Relaxed surfaces of AuAlTe2 (I-42d)

Miller indices refer to the conventional cell with roughly a = 6.2 Å, c = 12.2 Å. A slab's termination, or an adsorbate's site, needn't be the most stable one. Unless it was free, the lattice is the bulk crystal's, which may come from another functional.

A (110) slab (4 Al, 4 Au and 8 Te atoms), relaxed in RPBE with the first 8 atoms held:
16
Lattice="7.701 0 0 -2.3916 7.3202 0 0 0 21.1724" pbc="T T F"
Te 0.104 2.798 9.391
Au 0 0 9.456
Al 2.655 3.66 9.456
Te 2.682 6.353 9.521
Al 3.85 0 11.717
Te 3.878 2.692 11.651
Au -1.196 3.66 11.717
Te -1.092 6.458 11.782
Te -1.304 6.63 6.91
Te 3.956 3.041 7.232
Au 3.386 0.38 7.771
Al 6.127 4.357 8.07
Al 7.322 0.697 13.103
Au 2.19 4.04 13.402
Te 2.76 6.701 13.94
Te -0.108 2.97 14.262

A (110) slab with H added as an adsorbate (4 Al, 4 Au, 1 H and 8 Te atoms), relaxed in RPBE with the first 8 atoms held:
17
Lattice="7.701 0 0 -2.3916 7.3202 0 0 0 21.1724" pbc="T T F"
Te -1.304 6.63 5.66
Te 3.956 3.041 5.982
Au 3.386 0.38 6.521
Al 6.127 4.357 6.82
Te 0.104 2.798 8.141
Au 0 0 8.206
Al 2.655 3.66 8.206
Te 2.682 6.353 8.271
Te 3.904 2.741 10.404
Te -1.082 6.487 10.494
Al 1.495 7.302 10.52
Au -1.101 3.584 10.562
Au 2.304 4.105 12.193
Al 0.06 0.132 12.702
Te 2.714 6.717 12.797
Te 0.025 2.799 12.88
H -1.697 6.745 13.984

A (110) slab with H added as an adsorbate (4 Al, 4 Au, 1 H and 8 Te atoms), relaxed in RPBE with the first 8 atoms held:
17
Lattice="7.701 0 0 -2.3916 7.3202 0 0 0 21.1724" pbc="T T F"
Te -1.304 6.63 5.66
Te 3.956 3.041 5.982
Au 3.386 0.38 6.521
Al 6.127 4.357 6.82
Te 0.104 2.798 8.141
Au 0 0 8.206
Al 2.655 3.66 8.206
Te 2.682 6.353 8.271
Te 3.906 2.646 10.343
Al 1.492 7.236 10.544
Te -1.096 6.39 10.64
H 6.936 1.689 10.656
Au -0.801 3.542 10.84
Al 7.241 0.761 12.06
Au 2.049 3.011 12.149
Te 2.776 6.63 12.732
Te -0.119 2.915 13.582

A (110) slab with H added as an adsorbate (4 Al, 4 Au, 1 H and 8 Te atoms), relaxed in RPBE with the first 8 atoms held:
17
Lattice="7.701 0 0 -2.3916 7.3202 0 0 0 21.1724" pbc="T T F"
Te -1.304 6.63 5.66
Te 3.956 3.041 5.982
Au 3.386 0.38 6.521
Al 6.127 4.357 6.82
Te 0.104 2.798 8.141
Au 0 0 8.206
Al 2.655 3.66 8.206
Te 2.682 6.353 8.271
Te 3.894 2.751 10.409
Al 3.871 0.034 10.48
Te -0.991 6.31 10.499
Au -0.734 3.037 10.744
Al 7.418 0.612 11.694
Te 2.897 6.712 12.614
Au 2.77 3.684 12.744
Te 0.17 2.633 13.235
H 2.617 4.108 14.284

A (110) slab (4 Al, 4 Au and 8 Te atoms), relaxed in RPBE with the first 8 atoms held:
16
Lattice="7.701 0 0 -2.3916 7.3202 0 0 0 21.1724" pbc="T T F"
Te -1.304 6.63 5.66
Te 3.956 3.041 5.982
Au 3.386 0.38 6.521
Al 6.127 4.357 6.82
Te 0.104 2.798 8.141
Au 0 0 8.206
Al 2.655 3.66 8.206
Te 2.682 6.353 8.271
Al 3.806 0.03 10.448
Te 3.848 2.727 10.416
Te -1.078 6.352 10.534
Au 6.671 2.982 10.748
Al 7.361 0.654 11.779
Au 2.212 4.111 12.291
Te 2.751 6.755 12.672
Te 0.086 2.781 13.236
